Relaxed surfaces of Nd2La4O9 (P-3m1)

Miller indices refer to the conventional cell with roughly a = 3.9 Å, c = 18.2 Å. A slab's termination, or an adsorbate's site, needn't be the most stable one. Unless it was free, the lattice is the bulk crystal's, which may come from another functional.

A (0001) slab (4 La, 2 Nd and 9 O atoms), relaxed in r2SCAN:
15
Lattice="3.908 0 0 -1.954 3.3844 0 0 0 32.122" pbc="T T F"
O 0 2.256 7.862
La 1.954 1.128 8.488
O 0 0 10.023
La 0 2.256 11.536
O 1.954 1.128 12.208
O 0 2.256 13.978
Nd 1.954 1.128 14.597
O 0 0 16.061
Nd 0 2.256 17.525
O 1.954 1.128 18.144
O 0 2.256 19.914
La 1.954 1.128 20.586
O 0 0 22.099
La 0 2.256 23.634
O 1.954 1.128 24.26

A (01-13) slab (16 La, 8 Nd and 36 O atoms), relaxed in r2SCAN:
60
Lattice="3.908 0 0 -1.954 20.9048 0 0 0 26.4378" pbc="T T F"
O 0 7.627 7.858
O 1.954 14.68 7.944
O 1.954 0.531 7.967
La 0 1.649 8.536
La 1.954 8.728 8.477
Nd 0 15.724 8.612
O 1.954 3.757 8.924
O 0 10.798 8.928
La 0 5.522 9.009
La 1.954 12.563 9.033
O 1.954 17.734 9.05
Nd 0 19.446 9.222
O 1.954 6.667 9.662
O 0 13.689 9.721
O 1.954 20.567 9.808
O 0 2.225 10.815
O 1.954 9.225 10.776
O 0 16.231 10.862
La 1.954 3.404 11.412
La 0 10.404 11.424
O 0 5.311 11.525
O 1.954 12.3 11.545
Nd 1.954 17.339 11.495
O 0 19.247 11.666
La 1.954 7.131 11.941
Nd 0 0.194 12.034
La 0 14.108 12.002
O 1.954 1.254 12.708
O 0 8.218 12.707
O 1.954 15.215 12.723
O 1.954 4.046 13.715
O 0 11.043 13.731
O 1.954 18.007 13.73
La 0 5.153 14.436
Nd 0 19.067 14.404
La 1.954 12.13 14.497
O 0 0.014 14.772
Nd 1.954 1.922 14.942
O 1.954 6.961 14.893
O 0 13.95 14.913
La 0 8.857 15.014
La 1.954 15.857 15.026
O 0 3.03 15.576
O 0 17.036 15.623
O 1.954 10.036 15.661
O 0 19.599 16.63
O 0 5.572 16.717
O 1.954 12.594 16.776
Nd 1.954 20.72 17.216
O 1.954 1.527 17.388
La 1.954 6.698 17.404
La 0 13.739 17.429
O 0 8.463 17.51
O 1.954 15.504 17.513
Nd 0 3.537 17.826
La 0 17.612 17.902
La 1.954 10.533 17.961
O 1.954 4.581 18.494
O 1.954 18.73 18.47
O 0 11.634 18.58

A (0001) slab (8 La, 4 Nd and 18 O atoms), relaxed in r2SCAN with the first 16 atoms held:
30
Lattice="3.908 0 0 -1.954 3.3844 0 0 0 50.3955" pbc="T T F"
O 0 0 16.061
Nd 0 2.256 17.524
O 1.954 1.128 18.143
O 0 2.256 19.914
La 1.954 1.128 20.585
O 0 0 22.107
La 0 2.256 23.63
O 1.954 1.128 24.302
O 0 2.256 26.094
La 1.954 1.128 26.765
O 0 0 28.289
La 0 2.256 29.811
O 1.954 1.128 30.482
O 0 2.256 32.253
Nd 1.954 1.128 32.871
O 0 0 34.334
O 0 2.256 7.862
La 1.954 1.128 8.488
O 0 0 10.023
La 0 2.256 11.536
O 1.954 1.128 12.208
O 0 2.256 13.978
Nd 1.954 1.128 14.597
Nd 0 2.256 35.798
O 1.954 1.128 36.417
O 0 2.256 38.188
La 1.954 1.128 38.86
O 0 0 40.373
La 0 2.256 41.907
O 1.954 1.128 42.533

A (01-13) slab (24 La, 12 Nd and 54 O atoms), relaxed in r2SCAN with the first 30 atoms held:
90
Lattice="3.908 0 0 -1.954 20.9048 0 0 0 32.3547" pbc="T T F"
O 1.954 17.989 13.737
O 1.954 3.916 13.813
O 0 10.961 13.77
La 1.954 12.097 14.43
Nd 0 19.078 14.423
La 0 5.05 14.473
O 0 0 14.698
O 1.954 6.929 14.72
O 0 13.976 14.676
La 1.954 15.854 14.923
Nd 1.954 1.827 14.973
La 0 8.808 14.966
O 1.954 9.943 15.626
O 0 16.989 15.583
O 0 2.915 15.659
O 1.954 12.605 16.728
O 0 19.633 16.695
O 0 5.56 16.771
La 1.954 6.694 17.432
La 0 13.74 17.388
Nd 1.954 20.721 17.381
O 1.954 15.62 17.635
O 1.954 1.644 17.657
O 0 8.572 17.679
Nd 0 3.471 17.932
La 1.954 10.452 17.925
La 0 17.498 17.882
O 1.954 18.633 18.542
O 1.954 4.559 18.618
O 0 11.587 18.585
O 0 7.588 7.893
O 1.954 14.667 7.928
O 1.954 0.539 7.97
La 1.954 8.698 8.5
La 0 1.656 8.558
Nd 0 15.725 8.588
O 0 10.794 8.923
O 1.954 3.748 8.962
La 1.954 12.563 9.021
O 1.954 17.746 9.007
La 0 5.503 9.06
Nd 0 19.457 9.204
O 1.954 6.639 9.71
O 0 13.68 9.704
O 1.954 20.565 9.812
O 0 2.23 10.836
O 1.954 9.239 10.771
O 0 16.27 10.814
La 0 10.412 11.415
La 1.954 3.39 11.461
Nd 1.954 17.383 11.461
O 0 5.283 11.642
O 1.954 12.305 11.607
O 0 19.25 11.677
La 1.954 7.141 11.999
La 0 14.153 11.99
Nd 0 0.192 12.052
O 1.954 1.253 12.719
O 0 8.267 12.675
O 1.954 15.291 12.651
O 0 0.391 19.636
O 1.954 7.258 19.704
O 0 14.281 19.68
Nd 1.954 1.452 20.303
La 0 8.395 20.365
La 1.954 15.408 20.356
O 0 3.299 20.677
O 1.954 10.243 20.747
O 0 17.266 20.713
Nd 1.954 5.166 20.894
La 0 12.137 20.94
La 1.954 19.159 20.893
O 0 6.279 21.54
O 0 20.319 21.519
O 1.954 13.31 21.584
O 1.954 1.983 22.543
O 1.954 15.91 22.645
O 0 8.868 22.651
Nd 0 3.091 23.151
O 1.954 4.802 23.347
La 1.954 9.986 23.333
La 0 17.046 23.295
O 0 11.754 23.431
O 1.954 18.801 23.392
Nd 0 6.824 23.767
La 0 20.893 23.797
La 1.954 13.851 23.855
O 0 1.104 24.384
O 1.954 7.882 24.427
O 0 14.961 24.462
